Relaxed crystal structures

GaS2 (P-4m2), relaxed in r2SCAN+rVV10:
{"group": "P-4m2", "cell": {"a": 3.382, "c": 5.942}, "sites": [["Ga", "1a", 0, 0, 0], ["S", "2g", 0, 0.5, 0.2507]]}

GaS2 (Pbcn), relaxed in r2SCAN+rVV10:
{"group": "Pbcn", "cell": {"a": 13.961, "b": 6.531, "c": 5.832}, "sites": [["Ga", "8d", 0.1766, 0.3372, 0.2671], ["S", "8d", 0.1809, 0.3184, 0.6613], ["S", "8d", 0.0464, 0.1992, 0.1101]]}

GaS2 (P21), relaxed in r2SCAN+rVV10:
{"group": "P2_1", "cell": {"a": 6.996, "b": 5.284, "c": 8.431, "beta": 112.83}, "sites": [["Ga", "2a", 0.4121, -0.0223, 0.1137], ["Ga", "2a", 0.9605, 0, 0.1478], ["S", "2a", 0.181, 0.2832, 0.1068], ["S", "2a", 0.6874, 0.2449, 0.1466], ["S", "2a", 0.4532, 0.7695, 0.3556], ["S", "2a", 0.1651, 0.7875, 0.3805]]}

GaS2 (P-4m2), relaxed in r2SCAN+rVV10:
{"group": "P-4m2", "cell": {"a": 7.042, "c": 5.971}, "sites": [["Ga", "4h", 0.2172, 0.2172, 0], ["S", "4j", 0.2424, 0, 0.2636], ["S", "4k", 0.1497, 0.5, 0.2276]]}

GaS2 (Ima2), relaxed in r2SCAN+rVV10:
{"group": "Ima2", "cell": {"a": 83.346, "b": 6.463, "c": 6.038}, "sites": [["Ga", "8c", 0.0719, 0.0825, 0], ["Ga", "8c", 0.0959, 0.9166, 0.4963], ["Ga", "8c", 0.1382, 0.5801, -0.0051], ["Ga", "8c", 0.1624, 0.42, 0.4948], ["Ga", "8c", 0.2047, 0.08, -0.005], ["Ga", "8c", 0.2288, 0.92, 0.495], ["S", "8c", 0.0723, 0.0738, 0.3839], ["S", "8c", 0.0953, 0.9246, 0.8805], ["S", "8c", 0.139, 0.5787, 0.3787], ["S", "8c", 0.1616, 0.4212, 0.8786], ["S", "8c", 0.2055, 0.0789, 0.3787], ["S", "8c", 0.2281, 0.9211, 0.8788], ["S", "8c", 0.117, 0.421, 0.8602], ["S", "8c", 0.1835, 0.9199, 0.8597], ["S", "4b", 0.25, 0.4196, 0.8599], ["S", "8c", 0.0504, 0.9363, 0.8478], ["S", "8c", 0.0336, 0.9282, 0.1029], ["S", "8c", 0.0165, 0.1406, 0.0262], ["S", "4a", 0, 0, 0.8193]]}

GaS2 (Cc), relaxed in r2SCAN+rVV10:
{"group": "Cc", "cell": {"a": 10.751, "b": 7.827, "c": 6.989, "beta": 114.65}, "sites": [["Ga", "4a", 0, 0.0979, 0], ["Ga", "4a", 0.3587, 0.0418, 0.1401], ["S", "4a", 0.1621, 0.9007, 1.0528], ["S", "4a", -0.006, 0.3959, 0.9942], ["S", "4a", 0.8572, -0.0106, 1.1487], ["S", "4a", 0.7927, 0.7818, 0.944]]}

GaS2 (Cc), relaxed in r2SCAN+rVV10:
{"group": "Cc", "cell": {"a": 10.14, "b": 9.157, "c": 7.082, "beta": 120.08}, "sites": [["Ga", "4a", 0, -0.0106, 0.01], ["Ga", "4a", 0.3898, 0.0493, 0.0397], ["S", "4a", 0.1469, 0.9331, 0.8621], ["S", "4a", 0.0124, 0.5616, 0.8561], ["S", "4a", 0.8108, 0.142, 0.7881], ["S", "4a", 0.8422, 0.8034, 1.0301]]}

GaS2 (Aea2), relaxed in r2SCAN+rVV10:
{"group": "Aea2", "cell": {"a": 6.385, "b": 13.49, "c": 6.162}, "sites": [["Ga", "8b", 0.073, 0.1801, 0], ["S", "8b", 0.0843, 0.1749, 0.3792], ["S", "8b", 0.8894, 0.0561, 0.8571]]}

GaS2 (Ima2), relaxed in r2SCAN+rVV10:
{"group": "Ima2", "cell": {"a": 27.653, "b": 6.501, "c": 6.02}, "sites": [["Ga", "8c", 0.115, 0.0756, 0], ["Ga", "8c", 0.1863, 0.9243, 0.4981], ["S", "8c", 0.1157, 0.0853, 0.3869], ["S", "8c", 0.185, 0.9155, 0.8828], ["S", "4b", 0.25, 0.4136, 0.8644], ["S", "8c", 0.0518, 0.8886, 0.8949], ["S", "4a", 0, 0, 0.1124]]}

GaS2 (C222), relaxed in r2SCAN+rVV10:
{"group": "C222", "cell": {"a": 10.395, "b": 10.514, "c": 20.553}, "sites": [["Ga", "2a", 0, 0, 0], ["Ga", "2b", 0, 0.5, 0], ["Ga", "4k", 0.25, 0.25, -0.0008], ["Ga", "8l", 0.251, 0.0018, 0.1342], ["Ga", "4i", 0, 0, 0.2596], ["Ga", "4j", 0, 0.5, 0.2608], ["Ga", "4k", 0.25, 0.25, 0.2611], ["Ga", "4k", 0.25, 0.25, 0.7416], ["S", "8l", 0.1201, 0.8711, 0.0666], ["S", "8l", 0.3806, 0.131, 0.0656], ["S", "8l", 0.118, 0.1332, 0.1851], ["S", "8l", 0.3837, 0.8689, 0.1844], ["S", "8l", 0.1221, 0.8712, 0.3178], ["S", "8l", 0.3739, 0.1236, 0.3202], ["S", "8l", 0.2185, 0.0904, 0.5165], ["S", "8l", 0.0774, 0.1887, 0.469]]}

Ga2S9 (Aea2), relaxed in r2SCAN+rVV10:
{"group": "Aea2", "cell": {"a": 6.65, "b": 27.862, "c": 5.92}, "sites": [["Ga", "8b", 0.0859, 0.2144, 0], ["S", "8b", 0.0762, 0.2154, 0.3898], ["S", "8b", 0.9416, 0.15, 0.8465], ["S", "8b", 0.9288, 0.1009, 0.1114], ["S", "8b", 0.135, 0.0492, 0.0401], ["S", "4a", 0, 0, 0.8276]]}

GaS2 (P21/c), relaxed in r2SCAN+rVV10:
{"group": "P2_1/c", "cell": {"a": 5.971, "b": 19.412, "c": 9.399, "beta": 129.43}, "sites": [["Ga", "4e", 0.0489, 0.192, 0.0634], ["Ga", "4e", 0.1949, 0.6382, 0.1749], ["Ga", "4e", 0.4246, 0.6915, 0.9072], ["S", "4e", 0.0376, 0.6943, 0.9105], ["S", "4e", 0.1965, 0.1349, 0.3278], ["S", "4e", 0.299, 0.6286, 0.6709], ["S", "4e", 0.2879, 0.007, 0.8706], ["S", "4e", 0.3568, 0.531, 0.1992], ["S", "4e", 0.4373, 0.1958, 0.0624]]}
